Relaxed structures from a DFT study of interstitial Rh in Si (Fd-3m)

They can include metastable forms and reference structures, such as a clean host or a free molecule. Learned potentials proposed many of the starting structures, and made any amorphous part.

A periodic cell (RhSi256, charge +1, net moment 2 μB), relaxed in DD-r2SCAN (8.5% exact exchange):
257
Lattice="-10.8755 10.8755 10.8755 10.8755 -10.8755 10.8755 10.8755 10.8755 -10.8755" pbc="T T T"
Si 9.507 6.801 -6.788
Si 6.801 9.507 -6.788
Si 8.147 8.147 -5.428
Si 9.515 4.078 -4.079
Si 6.789 6.79 -4.071
Si 12.231 6.782 -4.063
Si 4.078 9.515 -4.079
Si 9.507 9.507 -4.082
Si 6.781 12.231 -4.063
Si 10.876 2.719 -2.719
Si 8.159 5.437 -2.718
Si 13.598 5.428 -2.71
Si 5.436 8.159 -2.718
Si 10.877 8.158 -2.719
Si 2.718 10.876 -2.719
Si 8.158 10.877 -2.719
Si 5.428 13.599 -2.71
Si 9.516 1.359 -1.36
Si 14.953 1.36 -1.358
Si 6.8 4.078 -1.359
Si 12.234 4.074 -1.355
Si 4.078 6.8 -1.359
Si 9.515 6.798 -1.36
Si 1.359 9.516 -1.36
Si 6.798 9.515 -1.36
Si 4.073 12.234 -1.355
Si 1.36 14.954 -1.358
Si 5.438 0.002 0.002
Si 10.875 0 -0.001
Si 16.312 -0.002 0.002
Si 8.157 2.718 0
Si 13.594 2.716 0.003
Si 2.762 2.762 -0.043
Si 0.001 5.438 0.002
Si 5.447 5.447 -0.004
Si 10.876 5.438 0
Si 2.718 8.157 0
Si 8.159 8.159 0
Si 0 10.875 0
Si 5.438 10.876 0
Si 2.716 13.594 0.003
Si -0.002 16.313 0.002
Si 1.417 1.417 1.301
Si 9.517 -1.359 1.36
Si 14.952 -1.358 1.361
Si 6.798 1.358 1.361
Si 12.234 1.358 1.36
Si 17.676 1.368 1.35
Si 4.093 4.094 1.363
Si 9.516 4.078 1.36
Si 14.953 4.077 1.359
Si 1.358 6.799 1.361
Si 6.801 6.802 1.36
Si 12.234 6.797 1.359
Si -1.359 9.517 1.36
Si 4.078 9.516 1.36
Si 9.517 9.517 1.36
Si 1.358 12.234 1.36
Si 6.797 12.235 1.359
Si -1.359 14.952 1.361
Si 4.077 14.954 1.359
Si 1.368 17.677 1.35
Si 5.438 -2.717 2.721
Si 10.875 -2.719 2.719
Si 16.312 -2.717 2.717
Rh 0 0 2.719
Si 2.728 0 2.719
Si 8.158 0 2.719
Si 13.592 0 2.719
Si 19.022 0 2.719
Si 0 2.728 2.719
Si 5.438 2.717 2.717
Si 10.875 2.719 2.719
Si 16.313 2.717 2.721
Si -2.718 5.438 2.721
Si 2.717 5.438 2.717
Si 8.156 5.437 2.718
Si 13.594 5.437 2.719
Si 0 8.158 2.719
Si 5.437 8.157 2.718
Si 10.875 8.156 2.719
Si -2.72 10.875 2.719
Si 2.719 10.875 2.719
Si 8.156 10.875 2.719
Si 0 13.593 2.719
Si 5.437 13.594 2.719
Si -2.718 16.313 2.717
Si 2.717 16.313 2.721
Si 0 19.023 2.719
Si 9.515 -4.079 4.078
Si 14.953 -4.077 4.079
Si 1.417 -1.418 4.136
Si 6.798 -1.358 4.077
Si 12.234 -1.359 4.077
Si -1.418 1.418 4.137
Si 4.074 1.368 4.087
Si 9.517 1.358 4.077
Si 14.952 1.358 4.077
Si 1.368 4.074 4.087
Si 6.797 4.077 4.079
Si 12.235 4.078 4.078
Si -1.359 6.799 4.077
Si 4.077 6.797 4.079
Si 9.516 6.797 4.078
Si -4.079 9.516 4.078
Si 1.358 9.517 4.077
Si 6.797 9.516 4.078
Si -1.359 12.234 4.077
Si 4.078 12.235 4.078
Si -4.078 14.954 4.079
Si 1.358 14.952 4.077
Si 10.876 -5.438 5.438
Si 8.157 -2.719 5.437
Si 13.594 -2.716 5.435
Si 0 0 5.447
Si 5.438 -0.002 5.436
Si 10.875 0 5.438
Si 16.313 0.002 5.436
Si 2.728 2.728 5.447
Si 8.156 2.716 5.435
Si 13.593 2.718 5.437
Si -0.002 5.438 5.436
Si 5.438 5.439 5.435
Si 10.875 5.438 5.438
Si -2.719 8.157 5.437
Si 2.716 8.157 5.435
Si 8.157 8.157 5.437
Si -5.439 10.876 5.438
Si 0 10.875 5.438
Si 5.438 10.875 5.438
Si -2.716 13.594 5.435
Si 2.718 13.594 5.437
Si 0.001 16.313 5.436
Si 2.762 -2.762 5.481
Si -2.762 2.762 5.481
Si 9.515 -6.798 6.797
Si 6.8 -4.078 6.797
Si 12.234 -4.074 6.793
Si 4.093 -1.356 6.813
Si 9.515 -1.359 6.797
Si 1.368 1.368 6.793
Si 6.797 1.36 6.796
Si 12.235 1.359 6.797
Si -1.356 4.094 6.813
Si 4.085 4.086 6.805
Si 9.517 4.074 6.793
Si 14.95 4.078 6.797
Si -4.078 6.8 6.797
Si 1.359 6.797 6.796
Si 6.797 6.797 6.794
Si 12.235 6.798 6.797
Si -6.799 9.515 6.797
Si -1.36 9.516 6.797
Si 4.073 9.517 6.793
Si 9.517 9.517 6.796
Si -4.074 12.234 6.793
Si 1.359 12.235 6.797
Si 6.798 12.235 6.797
Si 4.078 14.951 6.797
Si 13.598 -5.429 8.147
Si 8.152 5.428 8.147
Si 5.428 8.152 8.147
Si -5.429 13.599 8.147
Si 8.159 -5.437 8.156
Si 5.447 -2.723 8.166
Si 10.876 -2.719 8.157
Si 2.717 -0.002 8.157
Si 8.156 -0.001 8.156
Si -0.002 2.717 8.157
Si 5.438 2.716 8.158
Si 10.875 2.719 8.157
Si -2.724 5.447 8.166
Si 2.716 5.439 8.158
Si 13.592 5.437 8.156
Si -5.437 8.159 8.156
Si -0.001 8.157 8.156
Si 10.873 8.158 8.156
Si -2.719 10.876 8.157
Si 2.718 10.875 8.157
Si 8.158 10.874 8.156
Si 5.436 13.592 8.156
Si 9.507 -9.507 9.52
Si 6.789 -6.79 9.509
Si 12.231 -6.782 9.501
Si 4.077 -4.078 9.519
Si 9.515 -4.078 9.517
Si 1.358 -1.358 9.518
Si 6.801 -1.359 9.521
Si -1.359 1.358 9.518
Si 4.077 1.36 9.516
Si 9.516 1.359 9.516
Si -4.078 4.078 9.519
Si 1.359 4.077 9.516
Si 6.797 4.075 9.516
Si -6.79 6.79 9.509
Si -1.359 6.802 9.521
Si 4.075 6.797 9.516
Si 9.52 6.782 9.501
Si -9.507 9.507 9.52
Si -4.079 9.515 9.517
Si 1.359 9.516 9.516
Si 6.781 9.52 9.501
Si -6.782 12.231 9.501
Si 8.113 8.113 10.832
Si 8.147 -8.147 10.866
Si 5.436 -5.437 10.878
Si 2.718 -2.718 10.876
Si 8.159 -2.719 10.878
Si 0 0 10.877
Si 5.437 -0.001 10.876
Si -2.719 2.718 10.876
Si 2.715 2.716 10.876
Si 8.157 2.718 10.876
Si -5.437 5.437 10.878
Si -0.001 5.437 10.876
Si 5.428 5.428 10.871
Si -8.148 8.147 10.866
Si -2.719 8.159 10.878
Si 2.718 8.157 10.876
Si 9.507 -6.801 12.226
Si 6.798 -4.078 12.234
Si 4.078 -1.359 12.235
Si 1.358 1.358 12.236
Si 6.797 1.359 12.235
Si -1.36 4.078 12.235
Si 4.073 4.074 12.236
Si -4.079 6.798 12.234
Si 1.359 6.797 12.235
Si 6.781 6.782 12.239
Si -6.802 9.507 12.226
Si 9.457 9.458 12.177
Si 5.438 -2.719 13.595
Si 2.719 0 13.594
Si 0 2.719 13.594
Si 5.438 2.719 13.594
Si -2.719 5.438 13.595
Si 2.718 5.438 13.594
Si 6.781 -6.782 14.95
Si -6.782 6.782 14.95
Si 4.073 -4.074 14.953
Si 1.358 -1.359 14.953
Si -1.359 1.358 14.953
Si 4.078 1.359 14.954
Si -4.074 4.074 14.953
Si 1.359 4.078 14.954
Si 5.428 -5.429 16.318
Si 2.716 -2.716 16.313
Si 0 0 16.312
Si -2.716 2.716 16.313
Si 2.718 2.718 16.313
Si -5.429 5.428 16.318
Si 5.436 5.437 16.311
Si 1.358 1.358 17.671
Si 4.078 4.078 17.67
Si 2.717 0.002 19.032
Si 0.001 2.717 19.032
Si 0 0 21.742

A periodic cell (RhSi256, net moment 1 μB), relaxed in DD-r2SCAN (8.5% exact exchange):
257
Lattice="-10.8755 10.8755 10.8755 10.8755 -10.8755 10.8755 10.8755 10.8755 -10.8755" pbc="T T T"
Si 10.878 8.172 -8.146
Si 9.509 6.814 -6.794
Si 9.452 12.253 -6.779
Si 10.879 10.865 -5.453
Si 10.874 5.446 -5.441
Si 8.139 8.158 -5.439
Si 9.517 4.083 -4.082
Si 6.79 6.796 -4.077
Si 12.237 6.783 -4.063
Si 9.509 9.513 -4.095
Si 6.787 12.233 -4.072
Si 4.076 14.955 -4.077
Si 10.875 2.721 -2.722
Si 8.157 5.44 -2.721
Si 13.598 5.427 -2.708
Si 5.435 8.16 -2.719
Si 10.874 8.16 -2.727
Si 2.713 10.876 -2.714
Si 8.159 10.876 -2.725
Si 5.432 13.596 -2.714
Si 2.719 16.316 -2.716
Si 9.517 1.36 -1.362
Si 6.801 4.08 -1.361
Si 12.234 4.073 -1.354
Si 17.666 4.08 -1.361
Si 4.079 6.801 -1.36
Si 9.517 6.801 -1.364
Si 1.356 9.515 -1.355
Si 6.799 9.518 -1.362
Si 4.075 12.235 -1.356
Si 1.36 14.959 -1.354
Si 20.385 1.362 -1.342
Si 0.003 0.011 0.016
Si 5.445 -0.001 0
Si 8.159 2.72 -0.001
Si 13.592 2.716 0.003
Si 19.015 2.718 0.002
Si 2.769 2.764 -0.045
Si -0.001 5.429 0.004
Si 5.449 5.449 -0.003
Si 10.875 5.441 -0.002
Si 16.311 5.438 0.004
Si 2.717 8.154 0.002
Si 8.161 8.162 -0.002
Si -0.001 10.876 0.004
Si 5.437 10.875 -0.001
Si 2.718 13.597 0.003
Si 0.002 16.322 0.006
Si 1.445 1.422 1.297
Si 4.086 -1.358 1.361
Si 9.517 -1.359 1.36
Si 6.801 1.36 1.359
Si 12.232 1.358 1.361
Si 17.647 1.364 1.355
Si 4.099 4.093 1.363
Si 9.517 4.081 1.359
Si 14.946 4.082 1.362
Si 1.357 6.792 1.361
Si 6.804 6.804 1.359
Si 12.232 6.801 1.359
Si -1.359 9.515 1.364
Si 4.078 9.515 1.36
Si 9.517 9.52 1.359
Si 1.36 12.236 1.361
Si 6.796 12.235 1.359
Si -1.358 14.959 1.361
Si 4.076 14.958 1.362
Si 1.362 17.693 1.362
Si 5.445 -2.72 2.718
Rh 0.124 0 2.719
Si 2.742 0 2.719
Si 8.159 0 2.719
Si 13.591 0 2.719
Si 18.982 0 2.719
Si 0.003 2.703 2.709
Si 5.445 2.719 2.72
Si 10.875 2.721 2.72
Si 16.301 2.724 2.721
Si -2.716 5.432 2.719
Si 2.716 5.431 2.718
Si 8.16 5.441 2.72
Si 13.589 5.443 2.72
Si 0.001 8.154 2.72
Si 5.437 8.155 2.719
Si 10.875 8.161 2.719
Si -2.721 10.875 2.719
Si 2.72 10.876 2.719
Si 8.155 10.876 2.719
Si 0 13.597 2.718
Si 5.437 13.596 2.719
Si -2.717 16.319 2.719
Si 2.716 16.32 2.72
Si 9.517 -4.081 4.08
Si 1.445 -1.422 4.141
Si 6.801 -1.36 4.08
Si 12.232 -1.358 4.078
Si 17.647 -1.365 4.083
Si 4.086 1.358 4.077
Si 9.517 1.359 4.079
Si 14.946 1.361 4.08
Si 1.362 4.059 4.076
Si 6.802 4.08 4.078
Si 12.232 4.082 4.081
Si 17.663 4.084 4.077
Si -1.358 6.792 4.078
Si 4.076 6.793 4.077
Si 9.517 6.801 4.08
Si -4.079 9.515 4.079
Si 1.36 9.515 4.077
Si 6.796 9.516 4.08
Si -1.359 12.236 4.075
Si 4.078 12.236 4.079
Si 9.517 12.231 4.079
Si -4.077 14.957 4.076
Si 1.357 14.959 4.077
Si 10.875 -5.441 5.44
Si 8.159 -2.72 5.439
Si 13.592 -2.716 5.435
Si 5.445 0.001 5.439
Si 10.875 0 5.44
Si 16.301 0.002 5.443
Si 2.73 2.716 5.435
Si 8.159 2.719 5.438
Si 13.59 2.721 5.44
Si 0.002 5.429 5.432
Si 5.439 5.437 5.436
Si 10.875 5.442 5.442
Si -2.718 8.154 5.436
Si 2.718 8.154 5.435
Si 8.157 8.159 5.441
Si -5.438 10.875 5.439
Si -0.001 10.875 5.434
Si 5.437 10.876 5.439
Si -2.715 13.597 5.433
Si 2.717 13.597 5.436
Si 2.769 -2.764 5.483
Si -2.74 2.741 5.46
Si 9.517 -6.801 6.802
Si 6.801 -4.08 6.799
Si 12.234 -4.073 6.792
Si 4.099 -1.356 6.812
Si 9.517 -1.36 6.8
Si 14.946 -1.358 6.801
Si 1.362 1.357 6.778
Si 6.802 1.358 6.799
Si 12.232 1.361 6.801
Si -1.359 4.085 6.804
Si 4.081 4.078 6.797
Si 9.517 4.077 6.797
Si -4.079 6.799 6.798
Si 1.36 6.792 6.793
Si 6.796 6.797 6.796
Si 12.235 6.802 6.803
Si -6.799 9.518 6.802
Si -1.358 9.514 6.794
Si 4.075 9.516 6.794
Si 9.517 9.517 6.802
Si -4.071 12.235 6.79
Si 1.356 12.236 6.793
Si 6.799 12.233 6.8
Si 4.079 14.95 6.798
Si 13.597 -5.427 8.146
Si 2.716 -0.001 8.15
Si 0.002 2.713 8.148
Si -5.427 13.598 8.146
Si 10.874 -8.16 8.165
Si 8.157 -5.44 8.159
Si 5.449 -2.722 8.168
Si 10.875 -2.721 8.16
Si 8.16 0 8.161
Si 5.439 2.717 8.156
Si 10.875 2.723 8.161
Si -2.721 5.442 8.161
Si 2.719 5.435 8.155
Si 8.154 5.434 8.153
Si -5.436 8.159 8.158
Si -0.001 8.153 8.152
Si 5.432 8.155 8.152
Si 10.878 8.162 8.166
Si -8.16 10.876 8.164
Si -2.715 10.875 8.153
Si 2.713 10.875 8.152
Si 8.159 10.875 8.163
Si 5.435 13.591 8.157
Si 12.237 -6.783 9.502
Si 4.079 -4.079 9.52
Si 9.517 -4.083 9.52
Si 1.357 -1.358 9.512
Si 6.804 -1.36 9.524
Si -1.358 1.359 9.512
Si 4.076 1.358 9.512
Si 9.517 1.361 9.52
Si -4.079 4.079 9.518
Si 1.36 4.074 9.511
Si 6.796 4.077 9.516
Si -6.794 6.798 9.517
Si -1.359 6.798 9.517
Si 4.076 6.796 9.515
Si 9.517 6.79 9.51
Si -9.514 9.519 9.536
Si -4.073 9.517 9.514
Si 1.357 9.514 9.513
Si 6.787 9.518 9.51
Si -6.777 12.232 9.501
Si 4.07 12.233 9.512
Si 2.717 -2.717 10.874
Si 8.161 -2.721 10.881
Si 0.001 0.001 10.873
Si 5.437 0 10.875
Si -2.718 2.717 10.873
Si 2.718 2.716 10.873
Si 8.157 2.722 10.878
Si -5.436 5.439 10.878
Si -0.001 5.433 10.872
Si 5.432 5.433 10.874
Si 8.135 8.135 10.854
Si -8.145 8.16 10.879
Si -2.717 8.157 10.876
Si 2.714 8.154 10.874
Si -0.001 10.875 10.874
Si 5.425 10.873 10.871
Si 9.509 -6.814 12.233
Si 6.799 -4.081 12.237
Si 4.078 -1.36 12.234
Si 1.36 1.358 12.234
Si 6.796 1.361 12.235
Si -1.358 4.074 12.234
Si 4.075 4.075 12.235
Si -4.073 6.795 12.236
Si 1.357 6.794 12.233
Si 6.787 6.791 12.237
Si 4.07 9.514 12.233
Si 9.452 9.498 12.217
Si 5.437 -2.72 13.594
Si 2.72 0 13.595
Si -0.001 2.715 13.594
Si 5.437 2.72 13.595
Si -2.715 5.434 13.594
Si 2.713 5.433 13.594
Si -0.001 8.155 13.594
Si 5.425 8.151 13.592
Si 4.075 -4.075 14.955
Si 1.36 -1.358 14.955
Si 4.078 1.359 14.955
Si -4.071 4.071 14.954
Si 1.356 4.074 14.955
Si -6.777 6.782 14.951
Si 4.07 6.793 14.952
Si 5.432 -5.433 16.315
Si 2.718 -2.716 16.316
Si 0 -0.001 16.316
Si -2.715 2.714 16.316
Si 2.717 2.717 16.316
Si -5.427 5.426 16.317
Si 5.435 5.438 16.31
Si 1.357 1.358 17.678
Si 4.078 4.079 17.669

A periodic cell (RhSi256, charge -1), relaxed in DD-r2SCAN (8.5% exact exchange):
257
Lattice="-10.8755 10.8755 10.8755 10.8755 -10.8755 10.8755 10.8755 10.8755 -10.8755" pbc="T T T"
Si 9.515 9.516 -9.515
Si 8.157 10.876 -8.156
Si 10.876 8.163 -8.15
Si 9.515 6.798 -6.797
Si 6.797 9.515 -6.798
Si 6.795 14.951 -6.792
Si 8.157 8.157 -5.437
Si 5.438 10.874 -5.44
Si 8.156 13.592 -5.436
Si 14.951 4.077 -4.078
Si 6.8 6.795 -4.078
Si 12.233 6.795 -4.08
Si 4.083 9.511 -4.078
Si 9.516 9.517 -4.078
Si 6.795 12.234 -4.079
Si 4.076 14.956 -4.076
Si 10.873 2.717 -2.718
Si 2.721 5.434 -2.72
Si 8.158 5.436 -2.719
Si 13.587 5.432 -2.718
Si 5.441 8.154 -2.72
Si 10.876 8.157 -2.72
Si 2.727 10.869 -2.72
Si 8.156 10.877 -2.721
Si 5.435 13.594 -2.719
Si 2.727 16.327 -2.715
Si 4.076 1.359 -1.361
Si 9.516 1.359 -1.358
Si 6.798 4.077 -1.359
Si 12.23 4.076 -1.358
Si 4.078 6.797 -1.361
Si 9.516 6.799 -1.361
Si 14.945 6.788 -1.359
Si 6.795 9.521 -1.362
Si 4.076 12.237 -1.357
Si 1.386 14.995 -1.318
Si 5.437 0.004 0.001
Si 16.31 0 0.003
Si 2.711 2.72 -0.006
Si 8.156 2.719 0.002
Si 13.597 2.717 -0.004
Si 5.436 5.439 -0.003
Si 10.871 5.438 0.001
Si 16.312 5.435 0.001
Si 2.717 8.158 -0.003
Si 8.155 8.164 -0.006
Si 13.591 8.154 0.002
Si 5.436 10.879 0.001
Si 2.727 13.598 0.014
Si 8.156 13.592 -0.002
Si -0.008 16.33 0.017
Si 4.078 -1.358 1.362
Si 14.948 -1.358 1.365
Si 1.358 1.358 1.358
Si 6.795 1.361 1.362
Si 12.24 1.36 1.354
Si 17.675 1.36 1.358
Si -1.36 4.077 1.362
Si 4.069 4.079 1.35
Si 9.514 4.08 1.362
Si 14.954 4.077 1.359
Si 1.357 6.799 1.359
Si 6.796 6.806 1.35
Si 12.233 6.797 1.362
Si -1.354 9.518 1.354
Si 4.076 9.518 1.359
Si 9.517 9.517 1.358
Si 1.357 12.229 1.354
Si 6.798 12.235 1.362
Si 4.087 14.954 1.368
Si 1.36 17.682 1.369
Si 5.44 -2.718 2.72
Si 10.875 -2.711 2.727
Si 2.718 0.004 2.72
Si 8.158 -0.007 2.71
Si 13.586 0 2.727
Si 0 2.718 2.72
Si 5.423 2.723 2.711
Si 10.882 2.717 2.71
Si 16.317 2.717 2.716
Si -2.72 5.432 2.726
Si 2.716 5.439 2.717
Si 13.593 5.435 2.72
Si 8.152 5.452 2.711
Si -0.004 8.158 2.719
Si 5.436 8.159 2.717
Si 10.871 8.157 2.72
Si 2.717 10.879 2.719
Si 8.157 10.874 2.72
Si -0.001 13.594 2.713
Si 5.443 13.595 2.726
Si -2.719 16.314 2.719
Si 2.72 16.315 2.722
Si 4.078 -4.076 4.08
Si 14.948 -4.073 4.08
Si 1.36 -1.355 4.083
Si 6.801 -1.36 4.078
Si 12.212 -1.337 4.101
Si -1.359 1.359 4.08
Si 4.083 1.354 4.081
Si 9.498 1.377 4.052
Si 14.959 1.36 4.073
Si 1.362 4.076 4.079
Si 6.756 4.119 4.051
Si 12.235 4.074 4.078
Si -1.358 6.795 4.08
Si 4.069 6.806 4.078
Si 9.521 6.792 4.081
Si 14.951 6.797 4.08
Si -4.077 9.517 4.076
Si 1.355 9.52 4.077
Si 6.799 9.513 4.079
Si 12.23 9.515 4.083
Si -1.363 12.237 4.075
Si 4.08 12.233 4.08
Si 1.358 14.952 4.076
Si 8.108 2.767 5.336
Si 5.437 -5.437 5.442
Si 16.31 -5.435 5.438
Si 2.718 -2.718 5.442
Si 8.158 -2.728 5.431
Si 13.586 -2.711 5.438
Si 0.001 0.004 5.442
Si 5.454 0.004 5.442
Si 2.724 2.718 5.438
Si 13.603 2.717 5.431
Si -5.44 5.438 5.442
Si 0.001 5.436 5.438
Si 10.871 5.421 5.442
Si 5.421 5.454 5.445
Si -2.718 8.157 5.437
Si 2.712 8.163 5.437
Si 8.157 8.151 5.438
Si -5.437 10.876 5.436
Si -0.004 10.879 5.436
Si 5.439 10.874 5.438
Si 10.871 10.874 5.442
Si -2.721 13.596 5.436
Si 2.718 13.593 5.437
Si -0.001 16.311 5.436
Si 10.844 0.031 5.469
Si 9.516 -6.796 6.797
Si 6.795 -4.076 6.799
Si 12.24 -4.084 6.798
Si 4.083 -1.357 6.792
Si 9.498 -1.386 6.815
Si 1.363 1.362 6.8
Si 6.798 1.357 6.795
Si 12.261 1.377 6.815
Si -1.359 4.077 6.797
Si 4.079 4.077 6.804
Si 9.518 4.077 6.795
Si -4.078 6.799 6.797
Si 1.359 6.798 6.798
Si 6.798 6.796 6.804
Si 12.232 6.792 6.792
Si -6.796 9.517 6.796
Si -1.36 9.517 6.797
Si 4.077 9.516 6.798
Si 9.513 9.512 6.8
Si -4.077 12.235 6.796
Si 1.358 12.235 6.797
Si 6.798 12.234 6.797
Si -6.796 14.951 6.798
Si -1.36 14.952 6.796
Rh 9.254 1.621 7.059
Si 5.446 2.71 8.148
Si 8.165 5.429 8.148
Si 10.873 -8.156 8.155
Si 8.156 -5.436 8.157
Si 5.423 -2.727 8.161
Si 10.882 -2.728 8.155
Si 8.108 -0.102 8.205
Si 2.724 0 8.156
Si 0.002 2.721 8.159
Si 10.976 2.767 8.205
Si -2.719 5.436 8.155
Si 2.718 5.439 8.157
Si -5.432 8.164 8.158
Si -0.001 8.157 8.156
Si 5.436 8.157 8.157
Si 10.875 8.151 8.156
Si -8.158 10.874 8.156
Si -2.717 10.877 8.157
Si 2.718 10.876 8.156
Si 8.154 10.873 8.159
Si -5.437 13.592 8.156
Si 5.439 13.594 8.155
Si 6.798 -6.797 9.515
Si 12.23 -6.796 9.514
Si 9.514 -4.076 9.518
Si 1.362 -1.359 9.514
Si 12.235 -1.36 9.512
Si -1.359 1.359 9.515
Si 4.079 1.366 9.515
Si 9.518 1.357 9.515
Si -4.079 4.077 9.515
Si 1.359 4.082 9.52
Si 6.805 4.07 9.508
Si -6.788 6.806 9.517
Si -1.36 6.795 9.513
Si 4.08 6.795 9.518
Si 9.509 6.796 9.515
Si -4.076 9.521 9.518
Si 1.36 9.515 9.516
Si 6.793 9.516 9.52
Si 12.234 9.513 9.514
Si 4.08 12.235 9.513
Si 6.756 -1.387 9.557
Si 8.158 -8.157 10.874
Si 10.871 -5.437 10.876
Si 8.152 -2.727 10.89
Si 0.001 0 10.874
Si 5.421 0.007 10.892
Si 10.871 0.004 10.859
Si 2.718 2.719 10.877
Si 8.165 2.71 10.867
Si -5.435 5.439 10.877
Si -0.001 5.441 10.879
Si 5.445 5.43 10.868
Si -8.155 8.159 10.877
Si -2.718 8.154 10.872
Si 2.72 8.155 10.876
Si 8.156 8.157 10.877
Si 0.001 10.874 10.875
Si 10.875 10.874 10.874
Si 6.796 -4.088 12.244
Si 4.069 -1.36 12.244
Si 1.359 1.36 12.236
Si 6.798 1.366 12.234
Si -1.36 4.075 12.233
Si 4.08 4.08 12.233
Si 9.509 4.077 12.234
Si -4.077 6.797 12.235
Si 1.358 6.802 12.241
Si 6.795 6.795 12.233
Si -1.36 9.511 12.23
Si 5.436 -2.721 13.597
Si 2.712 -0.001 13.601
Si 8.157 0 13.589
Si -0.001 2.718 13.595
Si 5.436 2.719 13.595
Si -2.718 5.434 13.592
Si 2.72 5.438 13.593
Si 5.437 8.155 13.593
Si -1.36 6.792 14.949
Si -1.36 1.359 14.955
Si 4.077 1.36 14.954
Si -4.076 4.08 14.959
Si 1.36 4.078 14.953
Si 6.793 4.082 14.954
Si 2.717 -2.719 16.317
Si -2.717 2.719 16.315
Si 2.718 2.718 16.314
Si 0.001 5.437 16.312
Si 1.358 1.359 17.673
Si -1.36 1.358 20.39
